Relaxed surfaces of Sn10In3Bi3 (P-62m)

Miller indices refer to the conventional cell with roughly a = 9.2 Å, c = 6.3 Å. A slab's termination, or an adsorbate's site, needn't be the most stable one. Unless it was free, the lattice is the bulk crystal's, which may come from another functional.

A (0001) slab (6 Bi, 6 In and 20 Sn atoms), relaxed in r2SCAN+rVV10 with the first 16 atoms held:
32
Lattice="9.2335 0 0 -4.6168 7.9965 0 0 0 25.3075" pbc="T T F"
Sn 1.796 0 10.35
In 5.594 0 10.35
Sn -0.898 1.555 10.35
In 1.82 3.152 10.35
In -2.797 4.844 10.35
Sn 3.719 6.441 10.35
Sn 4.617 2.665 11.837
Sn 0 5.331 11.837
Bi 3.755 0 13.47
Sn 7.418 0 13.47
Sn 0.908 1.573 13.47
Bi -1.877 3.252 13.47
Bi 2.739 4.745 13.47
Sn -3.709 6.424 13.47
Sn 4.617 2.665 15.103
Sn 0 5.331 15.103
Bi 3.728 0 7.513
Bi -1.864 3.229 7.513
Bi 2.753 4.768 7.513
Sn 7.398 0 7.57
Sn 0.918 1.59 7.57
Sn -3.699 6.407 7.57
Sn 4.617 2.665 8.773
Sn 0 5.331 8.773
Sn 1.815 0 16.273
Sn -0.908 1.572 16.273
Sn 3.709 6.424 16.273
In 5.575 0 16.879
In 1.829 3.168 16.879
In -2.788 4.828 16.879
Sn 4.617 2.665 18.002
Sn 0 5.331 18.002

A (20-21) slab (12 Bi, 12 In and 40 Sn atoms), relaxed in r2SCAN+rVV10 with the first 23 atoms held:
64
Lattice="9.2335 0 0 4.6168 14.8225 0 0 0 27.6848" pbc="T T F"
In 1.82 3.554 11.567
Sn 10.141 7.033 11.921
Sn 4.617 5.068 11.96
In 5.594 10.508 12.28
Sn 11.029 10.508 12.28
Sn 9.234 1.126 12.6
Sn 10.141 13.984 12.639
In 6.437 2.641 12.992
Bi 7.356 6.127 13.334
Sn 8.336 9.669 13.589
Sn 4.617 7.818 13.722
Sn 7.418 13.136 13.963
Bi 12.988 13.136 13.963
Sn 9.234 3.63 14.204
Sn 3.719 1.779 14.337
Bi 2.739 5.322 14.592
In 11.053 8.808 14.934
Sn 4.617 10.323 15.326
Sn 10.141 12.287 15.287
In 0.977 0.94 15.646
Sn 6.413 0.94 15.646
Sn 5.525 4.416 16.005
Sn 9.234 6.38 15.966
Bi 3.866 2.395 7.612
Sn 7.458 2.138 7.698
In 5.873 13.521 7.818
Sn 6.276 7.494 8.022
Sn 4.396 10.803 7.986
Sn 8.868 14.314 8.43
Bi 7.51 10.42 8.493
Sn 1.055 1.872 8.76
In 5.606 4.599 8.937
In 10.831 11.999 8.886
Sn 8.984 6.271 8.975
Sn 2.693 5.722 9.499
Sn 10.264 9.021 9.468
Bi 7.086 0.263 10.077
Bi 4.078 8.384 10.073
Sn 8.188 3.671 10.251
Sn 4.227 12.451 10.507
Sn 4.33 1.926 10.672
Sn 7.324 8.254 10.78
Bi 6.67 14.483 10.798
Sn 8.479 11.78 11.191
In 6.794 8.164 15.887
Sn 8.402 14.443 16.743
Sn 2.714 3.245 17.101
Sn 4.243 12.894 17.083
Bi 7.647 10.876 17.308
Bi 11.304 10.56 17.634
Bi 8.595 3.801 17.667
Sn 4.185 7.974 17.681
Sn 5.745 2.4 18.429
In 11.068 14.202 18.438
Sn 9.288 0.793 18.515
Sn 7.171 6.698 18.502
In 10.585 7.166 18.576
Sn 4.534 5.168 18.911
Bi 2.95 1.274 19.465
Sn 5.792 9.721 19.486
In 6.216 12.82 19.456
Sn 1.71 4.323 19.745
Sn 9.176 12.214 19.695
Sn 8.699 9.205 19.829

A (11-21) slab (9 Bi, 9 In and 30 Sn atoms), relaxed in r2SCAN+rVV10 with the first 20 atoms held:
48
Lattice="11.1444 0 0 -0.331 11.1395 0 0 0 25.353" pbc="T T F"
Sn 5.994 3.916 10.7
Sn 3.737 6.107 10.7
Sn 9.981 2.628 10.941
Sn 2.33 10.054 10.941
Sn 8.476 6.499 11.104
Sn 6.244 8.666 11.104
Bi 7.511 0.925 12.173
Bi 0.702 7.535 12.173
Sn 9.488 9.774 12.222
In 1.177 1.212 12.611
Sn 4.327 0.631 12.71
Sn 0.502 4.344 12.71
Bi 3.686 3.797 12.989
In 8.496 4.227 13.289
Sn 6.244 6.433 13.27
In 3.973 8.618 13.289
Sn 9.488 7.516 14.412
Sn 7.231 9.707 14.412
Sn 6.156 2.514 14.653
Sn 2.33 6.228 14.653
Sn 9.057 7.041 7.708
Sn 6.769 9.262 7.708
Sn 5.192 3.068 7.82
Sn 2.912 5.281 7.82
Bi 8.372 3.883 8.508
Bi 3.632 8.483 8.508
Sn 6.163 6.349 8.663
Sn 7.766 0.836 8.894
Sn 0.605 7.788 8.894
Bi 0.668 0.688 9.295
In 9.333 9.615 9.334
In 4.888 0.462 9.504
In 0.317 4.9 9.504
Sn 2.855 2.941 9.804
Sn 9.955 1.135 14.709
Sn 0.839 9.985 14.709
Sn 2.001 2.061 15.713
Bi 4.515 0.025 15.912
Bi -0.109 4.513 15.912
Bi 6.655 6.856 16.235
In 4.264 4.393 16.325
Sn 8.017 4.013 16.453
Sn 3.773 8.133 16.453
Sn 9.515 9.802 16.661
In 7.578 0.812 17.033
In 0.587 7.598 17.033
Sn 10.678 1.79 17.637
Sn 1.472 10.727 17.637

A (10-10) slab (6 Bi, 6 In and 20 Sn atoms), relaxed in r2SCAN+rVV10 with the first 14 atoms held:
32
Lattice="6.2402 0 0 0 9.2335 0 0 0 29.3601" pbc="T T F"
Bi 3.12 0.862 12.561
Sn 0 2.821 12.561
Sn 3.12 6.433 12.561
In 0 8.257 12.561
Sn 3.12 3.709 14.134
Sn 0 5.515 14.116
Sn 1.487 0 15.226
Sn 4.753 0 15.226
In 0 2.797 15.713
Bi 3.12 6.494 15.813
Bi 3.12 1.877 17.306
In 0 7.414 17.405
Sn 1.487 4.617 17.892
Sn 4.753 4.617 17.892
Sn 1.517 4.549 7.077
Sn 4.723 4.549 7.077
Bi 3.12 1.995 8.095
In 0 6.939 8.371
In 0 2.79 9.32
Bi 3.12 6.292 9.283
Sn 1.503 9.214 9.887
Sn 4.737 9.214 9.887
Sn 3.12 3.607 10.905
Sn 0 5.509 11.102
Sn 0 1.311 18.633
Sn 3.12 8.205 18.667
Sn 0 7.91 20.479
Bi 3.12 4.942 20.582
Sn 3.12 1.671 20.653
In 0 4.421 20.777
Sn 0 1.505 21.594
Sn 3.12 7.927 21.587

A (21-31) slab (12 Bi, 12 In and 40 Sn atoms), relaxed in r2SCAN+rVV10 with the first 24 atoms held:
64
Lattice="11.1444 0 0 3.1632 15.1992 0 0 0 24.8417" pbc="T T F"
In 3.973 10.527 10.768
Sn 2.661 0.544 10.861
Sn 11.646 6.241 11.251
Sn 6.244 8.403 11.283
Sn 9.739 14.436 11.358
Bi 7.511 2.794 11.564
Sn 7.231 11.857 11.591
Bi 3.686 5.779 11.654
In 8.496 6.269 11.841
In 1.177 3.18 11.92
Sn 11.97 12.335 11.887
Sn 9.488 9.732 12.126
Sn 9.819 0.585 12.171
Sn 4.327 2.64 12.158
Sn 2.33 8.542 12.675
Bi 4.196 13.601 12.67
In 7.467 14.924 13.489
Sn 6.156 4.941 13.581
Sn 3.996 10.638 13.971
Sn 9.739 12.8 14.003
Sn 10.069 3.634 14.078
Sn 7.562 1.054 14.311
Bi 11.005 7.191 14.284
Bi 7.18 10.175 14.374
Bi 8.757 5.197 7.288
In 11.863 6.016 7.935
Sn 9.659 14.755 7.994
Sn 8.174 2.207 8.254
Sn 6.682 10.388 8.857
Bi 0.292 1.392 9.004
Sn 3.136 4.25 8.989
Sn 8.366 7.741 8.995
Sn 12.699 11.476 9.007
Bi 6.919 13.536 8.953
Sn 4.432 7.183 9.072
In 5.16 1.965 9.236
Sn 6.383 4.912 9.233
In 12.271 14.55 9.439
Sn 9.626 11.697 9.533
Sn 3.931 13.353 9.505
Bi 11.179 8.737 9.614
Sn 10.001 4.055 9.896
In 5.1 7.754 14.041
In 11.61 10.337 14.213
Sn 1.129 1.303 14.71
Sn 1.971 4.708 14.918
Sn 13.059 14.233 14.995
Bi 4.216 2.302 15.466
Sn 8.314 5.959 15.524
Sn 5.957 13.057 15.534
Sn 2.508 8.071 15.887
Sn 4.67 5.927 16.358
In 7.064 3.331 16.484
Sn 8.921 8.812 16.565
Sn 12.028 11.892 16.634
Sn 9.819 1.802 16.685
Bi 10.06 14.356 16.712
Sn 10.822 4.766 16.933
Sn 5.936 8.628 17.016
Bi 3.973 11.075 16.957
In 8.305 11.759 17.136
Sn 6.994 15.175 17.41
Sn 1.811 2.546 17.53
In 3.839 14.716 17.466
